Relaxed structures from a DFT study of Co on Si's site paired with one Si vacancy in CoSi (P213)

They can include metastable forms and reference structures, such as a clean host or a free molecule. Learned potentials proposed many of the starting structures, and made any amorphous part.

A periodic cell (Co65Si62, net moment 10.2 μB), relaxed in r2SCAN:
127
Lattice="8.7646 8.7646 0 8.7646 0 8.7646 8.7646 -8.7646 0" pbc="T T T"
Co 9.386 -8.138 0.625
Co 13.786 -3.761 0.639
Co 5.018 -3.745 0.629
Co 9.404 -3.747 0.647
Co 5.009 0.647 0.627
Co 9.394 0.628 0.64
Si 14.615 2.846 0.613
Co 9.401 5.015 0.626
Si 10.259 -5.897 0.656
Si 5.885 -1.494 0.687
Si 10.278 -1.509 0.694
Si 14.653 -1.516 0.689
Co 13.782 0.614 0.657
Si 5.892 2.871 0.674
Si 10.262 2.883 0.689
Si 10.268 7.246 0.675
Co 8.134 -5.954 1.533
Co 12.477 -5.965 1.507
Si 7.255 -3.704 1.5
Co 3.745 -1.563 1.543
Si 2.868 0.667 1.486
Si 7.244 0.695 1.501
Si 11.636 0.682 1.506
Si 16.015 0.674 1.499
Co 12.515 2.8 1.547
Si 7.267 5.078 1.5
Si 11.643 5.057 1.49
Si 11.671 -3.725 1.562
Co 12.528 -1.555 1.587
Co 16.896 -1.56 1.557
Co 8.117 -1.543 1.559
Co 8.131 2.817 1.56
Co 10.271 -5.05 2.787
Co 14.771 -5.016 2.797
Co 5.934 -0.612 2.826
Co 10.31 -0.629 2.827
Co 14.693 -0.644 2.822
Co 19.077 -0.644 2.816
Co 10.323 3.746 2.827
Co 14.694 3.731 2.799
Si 9.433 -2.872 2.869
Si 13.798 -2.946 2.911
Si 9.445 1.508 2.887
Si 13.832 1.503 2.885
Si 18.201 1.487 2.872
Si 5.034 1.573 2.892
Si 9.453 5.884 2.877
Si 13.83 5.883 2.868
Co 11.575 -7.241 3.736
Co 12.501 -5.011 3.722
Co 7.199 -2.833 3.734
Si 8.06 -0.681 3.709
Si 12.461 -0.662 3.703
Si 16.845 -0.687 3.698
Co 15.973 1.544 3.741
Si 8.086 3.699 3.71
Si 12.462 3.694 3.691
Si 16.828 3.691 3.686
Co 11.594 5.934 3.746
Si 12.453 8.065 3.679
Co 15.972 -2.819 3.75
Co 11.546 -2.748 3.753
Co 7.186 1.566 3.751
Co 11.584 1.556 3.754
Co 13.752 -8.15 4.966
Co 9.397 -3.747 5.002
Co 18.172 -3.742 5.024
Co 9.363 0.648 5.029
Co 13.789 0.644 5.024
Co 18.181 0.63 5.018
Si 19.075 2.897 5.038
Co 13.784 5.012 5.009
Si 14.597 -5.916 5.107
Co 13.846 -3.708 5.098
Si 10.246 -1.488 5.083
Si 14.661 -1.495 5.082
Si 19.051 -1.496 5.072
Si 10.266 2.878 5.071
Si 14.656 2.877 5.059
Si 14.653 7.262 5.062
Si 11.66 -3.717 5.843
Si 16.049 -3.674 5.899
Co 8.11 -1.565 5.946
Co 21.301 -1.553 5.944
Co 12.505 -1.547 5.935
Co 16.91 -1.541 5.942
Si 7.171 0.726 5.919
Si 11.635 0.686 5.886
Si 16.035 0.69 5.886
Si 20.465 0.703 5.944
Co 12.509 2.831 5.933
Co 16.905 2.834 5.918
Si 11.647 5.073 5.891
Si 16.02 5.063 5.878
Co 12.514 -5.953 5.965
Co 16.881 -5.942 5.958
Co 14.729 -4.971 7.195
Co 19.086 -5.01 7.206
Co 23.469 -0.654 7.215
Co 10.315 -0.638 7.213
Co 14.705 -0.624 7.216
Co 19.09 -0.632 7.218
Si 18.211 1.505 7.245
Co 14.703 3.741 7.203
Co 19.105 3.741 7.197
Si 18.226 5.881 7.246
Si 13.837 -2.852 7.274
Si 18.231 -2.867 7.27
Si 9.45 1.504 7.254
Si 13.833 1.511 7.254
Si 13.833 5.875 7.263
Co 15.986 -7.212 8.141
Si 16.843 -5.061 8.08
Co 11.596 -2.84 8.121
Co 15.985 -2.815 8.147
Co 20.374 -2.811 8.147
Si 12.46 -0.692 8.075
Si 16.846 -0.678 8.08
Si 21.253 -0.624 8.052
Co 11.59 1.545 8.112
Co 15.983 1.559 8.119
Co 20.305 1.574 8.15
Si 21.281 3.637 8.056
Si 12.457 3.702 8.071
Si 16.85 3.693 8.066
Co 15.978 5.935 8.12
Si 16.83 8.076 8.076

A periodic cell (Co65Si62, net moment 9.5 μB), relaxed in r2SCAN:
127
Lattice="8.7646 8.7646 0 8.7646 0 8.7646 8.7646 -8.7646 0" pbc="T T T"
Co 9.399 -8.143 0.633
Co 9.38 -3.753 0.616
Co 5.018 -3.742 0.634
Co 9.396 0.647 0.63
Co 13.784 0.638 0.638
Co 9.417 5.022 0.631
Si 10.331 -5.867 0.67
Co 13.824 -3.68 0.719
Si 5.88 -1.495 0.684
Si 10.257 -1.502 0.698
Si 14.672 -1.487 0.7
Co 4.997 0.659 0.65
Si 5.795 2.873 0.694
Si 10.283 2.885 0.677
Si 14.649 2.881 0.679
Si 10.287 7.261 0.686
Co 8.122 -5.93 1.53
Si 11.66 -3.771 1.516
Si 7.247 -3.692 1.502
Si 2.909 0.703 1.527
Si 7.243 0.701 1.506
Si 11.646 0.695 1.502
Si 16.026 0.693 1.508
Si 7.296 5.101 1.506
Si 11.645 5.066 1.506
Co 3.749 -1.57 1.555
Co 12.521 -1.563 1.566
Co 8.113 -1.545 1.555
Co 16.913 -1.537 1.562
Co 8.156 2.81 1.552
Co 12.512 2.831 1.551
Co 10.226 -5.036 2.786
Co 14.835 -5.031 2.78
Co 5.918 -0.608 2.827
Co 10.326 -0.629 2.814
Co 14.702 -0.628 2.834
Co 19.091 -0.645 2.834
Si 4.997 1.609 2.808
Co 10.326 3.747 2.831
Co 14.697 3.745 2.827
Si 9.436 -2.873 2.862
Si 13.814 -2.927 2.922
Si 9.456 1.507 2.877
Si 13.833 1.509 2.878
Si 18.217 1.506 2.854
Si 9.464 5.889 2.889
Si 13.829 5.887 2.883
Co 12.553 -5.102 3.414
Co 11.592 -7.25 3.714
Co 7.198 -2.821 3.743
Co 11.566 -2.778 3.73
Si 8.059 -0.68 3.691
Si 12.47 -0.682 3.699
Si 16.846 -0.679 3.704
Co 11.592 1.546 3.743
Co 7.198 1.571 3.74
Co 15.976 1.557 3.743
Si 8.123 3.695 3.708
Si 12.462 3.691 3.702
Si 16.827 3.695 3.691
Si 12.464 8.054 3.701
Co 15.992 -2.815 3.756
Co 11.599 5.922 3.774
Co 13.758 -8.122 4.993
Si 14.586 -5.859 5
Co 9.396 -3.742 5
Co 18.174 -3.747 5.043
Co 9.384 0.628 5.004
Co 13.777 0.647 5.023
Co 18.178 0.636 5.007
Si 19.086 2.91 5.001
Co 13.784 5.005 5.026
Co 13.825 -3.706 5.057
Si 10.259 -1.509 5.066
Si 14.658 -1.494 5.081
Si 19.043 -1.514 5.081
Si 10.268 2.869 5.072
Si 14.648 2.869 5.075
Si 14.644 7.257 5.071
Si 11.668 -3.73 5.813
Co 12.519 -5.955 5.95
Co 16.889 -5.941 5.93
Si 16.026 -3.692 5.892
Co 8.121 -1.556 5.937
Co 12.505 -1.556 5.933
Co 16.892 -1.539 5.945
Si 7.237 0.693 5.874
Si 11.629 0.664 5.878
Si 16.022 0.701 5.893
Si 20.401 0.679 5.888
Co 12.476 2.792 5.914
Co 16.916 2.827 5.925
Si 16.029 5.074 5.88
Co 21.283 -1.572 5.955
Si 11.684 5.026 5.958
Co 14.694 -5.023 7.197
Co 19.077 -5.017 7.216
Co 10.296 -0.651 7.201
Co 14.687 -0.597 7.223
Co 19.084 -0.636 7.217
Co 23.46 -0.638 7.202
Si 9.422 1.488 7.246
Si 18.224 1.513 7.244
Co 14.762 3.758 7.194
Co 19.098 3.751 7.185
Si 18.221 5.88 7.247
Si 13.833 -2.866 7.258
Si 18.216 -2.868 7.261
Si 22.6 1.5 7.253
Si 13.787 1.581 7.31
Si 13.793 5.821 7.297
Co 15.966 -7.215 8.123
Si 16.831 -5.074 8.069
Co 11.592 -2.834 8.117
Co 15.967 -2.818 8.127
Si 12.456 -0.697 8.075
Si 16.833 -0.673 8.082
Si 21.233 -0.683 8.08
Co 11.515 1.448 8.123
Co 15.978 1.57 8.14
Co 20.356 1.559 8.121
Si 16.858 3.696 8.08
Si 21.227 3.704 8.072
Co 15.968 5.941 8.13
Si 16.833 8.079 8.076
Co 20.344 -2.797 8.184
Co 12.503 3.547 8.374
